Relaxed structures from a DFT study of interstitial C at the asymmetric 35.4° grain boundary (1 -4 1)/(-11 -4 5) (Σ27) in fcc Rh

They can include metastable forms and reference structures, such as a clean host or a free molecule. Learned potentials proposed many of the starting structures, and made any amorphous part.

The boundary with its guest (C2Rh222), relaxed in r2SCAN:
224
Lattice="8.0623 0 0.0011 2.6874 11.4019 -0.003 0.2995 1.3669 33.9429" pbc="T T T"
Rh 1.344 5.701 0
Rh 6.722 5.71 0.018
Rh 2.684 1.285 0.486
Rh 5.373 1.275 0.466
Rh 8.065 1.272 0.458
Rh 4.027 8.221 0.864
Rh 6.714 8.228 0.852
Rh 9.402 8.226 0.878
Rh 2.693 3.814 1.374
Rh 5.377 3.81 1.382
Rh 8.08 3.797 1.358
Rh 4.034 10.764 1.768
Rh 6.72 10.759 1.759
Rh 9.398 10.774 1.77
Rh 2.681 6.327 2.238
Rh 5.366 6.333 2.235
Rh 8.065 6.328 2.245
Rh 1.355 1.912 2.721
Rh 4.03 1.895 2.73
Rh 6.709 1.916 2.715
Rh 8.039 8.845 3.087
Rh 2.676 8.851 3.102
Rh 5.38 8.851 3.083
Rh 1.369 4.442 3.637
Rh 4.012 4.42 3.629
Rh 6.751 4.417 3.591
Rh 5.4 11.404 3.995
Rh 8.052 11.385 3.976
Rh 10.732 11.386 3.985
Rh 3.976 6.97 4.477
Rh 6.735 6.975 4.461
Rh 9.429 6.961 4.536
Rh 8.073 2.538 4.96
Rh 2.68 2.573 5.027
Rh 5.402 2.571 5.013
Rh 4.04 9.503 5.255
Rh 9.327 9.459 5.283
Rh 6.709 9.517 5.366
Rh 5.396 5.131 5.695
Rh 8.107 5.092 5.817
Rh 2.676 5.138 6.014
Rh 1.36 0.641 6.115
Rh 6.75 0.555 6.231
Rh 4.028 0.607 6.381
Rh 5.309 7.679 6.587
Rh 8.024 7.61 6.705
C 5.444 1.901 6.985
Rh 1.138 3.042 7.323
Rh 2.615 9.918 7.29
Rh 4.013 3.152 7.428
Rh 5.407 10.119 7.63
Rh 8.018 10.023 7.654
Rh 6.702 4.367 7.756
Rh 2.438 7.386 7.751
Rh 4.533 5.728 7.977
Rh 6.823 1.948 8.441
Rh 0.996 0.504 8.534
Rh 2.317 4.873 8.772
Rh 8.183 6.322 8.882
Rh 5.986 7.85 9.055
Rh 4.568 0.845 9.323
Rh 3.724 9.263 9.388
Rh 9.568 10.854 9.481
Rh 2.429 2.378 9.639
Rh 8.223 3.82 9.802
Rh 5.988 5.32 10.029
Rh 3.718 6.797 10.145
Rh 9.524 8.238 10.175
Rh 7.319 9.769 10.31
Rh 5.105 11.231 10.549
Rh 8.201 1.349 10.771
Rh 5.927 2.779 10.819
Rh 3.749 4.262 10.99
Rh 1.485 5.739 11.143
Rh 7.329 7.243 11.276
Rh 5.116 8.696 11.487
Rh 2.837 10.187 11.646
Rh 8.647 11.68 11.761
Rh 3.742 1.723 11.868
Rh 1.508 3.211 12.052
Rh 7.319 4.676 12.199
Rh 5.085 6.167 12.363
Rh 2.824 7.642 12.497
Rh 8.65 9.118 12.604
Rh 6.432 10.602 12.782
Rh 1.508 0.679 12.954
Rh 7.306 2.168 13.111
Rh 5.071 3.634 13.229
Rh 2.842 5.113 13.385
Rh 8.659 6.585 13.534
Rh 6.439 8.064 13.698
Rh 4.188 9.541 13.84
Rh 9.997 11.025 13.983
Rh 5.075 1.103 14.141
Rh 2.849 2.576 14.278
Rh 8.669 4.054 14.435
Rh 6.426 5.531 14.583
Rh 4.175 7.021 14.73
Rh 9.992 8.493 14.872
Rh 7.774 9.966 15.037
Rh 5.532 11.441 15.171
Rh 0.598 1.525 15.319
Rh 6.421 3.004 15.494
Rh 4.185 4.481 15.627
Rh 1.946 5.955 15.767
Rh 7.771 7.432 15.935
Rh 5.53 8.911 16.076
Rh 3.281 10.391 16.216
Rh 9.109 11.875 16.386
Rh 4.182 1.946 16.528
Rh 1.943 3.419 16.669
Rh 7.771 4.9 16.825
Rh 5.527 6.38 16.972
Rh 3.283 7.859 17.118
Rh 9.111 9.34 17.274
Rh 6.871 10.813 17.415
Rh 1.945 0.884 17.557
Rh 7.773 2.368 17.727
Rh 5.524 3.848 17.868
Rh 3.283 5.327 18.008
Rh 9.108 6.804 18.176
Rh 6.869 8.278 18.316
Rh 4.633 9.755 18.449
Rh 10.456 11.234 18.624
Rh 5.521 1.318 18.772
Rh 3.279 2.793 18.906
Rh 1.061 4.266 19.071
Rh 6.878 5.738 19.213
Rh 4.628 7.228 19.36
Rh 2.385 8.705 19.508
Rh 8.205 10.183 19.665
Rh 5.979 11.656 19.803
Rh 1.057 1.734 19.96
Rh 6.865 3.218 20.103
Rh 4.615 4.695 20.246
Rh 2.394 6.174 20.41
Rh 8.212 7.646 20.558
Rh 5.983 9.125 20.714
Rh 3.748 10.591 20.832
Rh 9.546 12.08 20.989
Rh 4.621 2.157 21.162
Rh 2.403 3.641 21.34
Rh 8.23 5.117 21.446
Rh 5.969 6.592 21.58
Rh 3.735 8.083 21.745
Rh 9.546 9.548 21.891
Rh 7.312 11.036 22.075
Rh 2.407 1.079 22.183
Rh 8.217 2.572 22.297
Rh 5.938 4.063 22.456
Rh 3.725 5.516 22.667
Rh 9.569 7.02 22.801
Rh 7.305 8.497 22.953
Rh 5.126 9.98 23.124
Rh 2.852 11.41 23.172
Rh 5.949 1.528 23.394
Rh 3.735 2.99 23.633
Rh 1.53 4.521 23.768
Rh 7.336 5.962 23.798
Rh 5.065 7.439 23.914
Rh 2.831 8.939 24.141
Rh 8.625 10.381 24.305
Rh 1.486 1.905 24.462
Rh 7.33 3.496 24.556
Rh 6.486 11.914 24.62
Rh 5.068 4.909 24.889
Rh 2.87 6.437 25.062
Rh 8.737 7.886 25.172
Rh 10.058 12.255 25.41
Rh 4.23 10.811 25.503
Rh 6.521 7.031 25.966
Rh 8.616 5.373 26.193
Rh 4.351 8.392 26.188
Rh 5.646 2.64 26.313
Rh 3.036 2.736 26.289
Rh 7.041 9.607 26.515
Rh 9.916 9.717 26.62
Rh 8.439 2.841 26.654
C 5.605 10.868 26.956
Rh 3.029 5.149 27.238
Rh 5.744 5.08 27.356
Rh 7.026 12.152 27.562
Rh 4.304 12.204 27.712
Rh 9.694 12.118 27.828
Rh 8.378 7.621 27.93
Rh 2.946 7.667 28.126
Rh 5.658 7.628 28.248
Rh 4.345 3.242 28.578
Rh 1.727 3.3 28.661
Rh 7.014 3.256 28.688
Rh 5.652 10.188 28.93
Rh 8.374 10.186 28.917
Rh 2.981 10.221 28.983
Rh 1.625 5.798 29.407
Rh 4.319 5.784 29.483
Rh 7.078 5.789 29.467
Rh 5.654 1.355 29.948
Rh 0.322 1.373 29.958
Rh 3.001 1.374 29.967
Rh 7.042 8.339 30.314
Rh 9.685 8.317 30.307
Rh 4.302 8.342 30.353
Rh 8.377 3.908 30.842
Rh 3.014 3.914 30.856
Rh 5.674 3.908 30.861
Rh 4.345 10.843 31.228
Rh 9.699 10.847 31.222
Rh 7.024 10.864 31.213
Rh 2.989 6.431 31.698
Rh 5.688 6.426 31.709
Rh 8.373 6.432 31.705
Rh 1.655 1.985 32.174
Rh 4.334 2 32.184
Rh 7.02 1.995 32.176
Rh 5.677 8.949 32.561
Rh 8.361 8.945 32.57
Rh 2.974 8.962 32.586
Rh 1.652 4.533 33.066
Rh 4.339 4.531 33.092
Rh 7.027 4.538 33.079
Rh 2.989 11.487 33.485
Rh 5.681 11.484 33.478
Rh 8.37 11.474 33.457
Rh 4.331 7.049 33.925
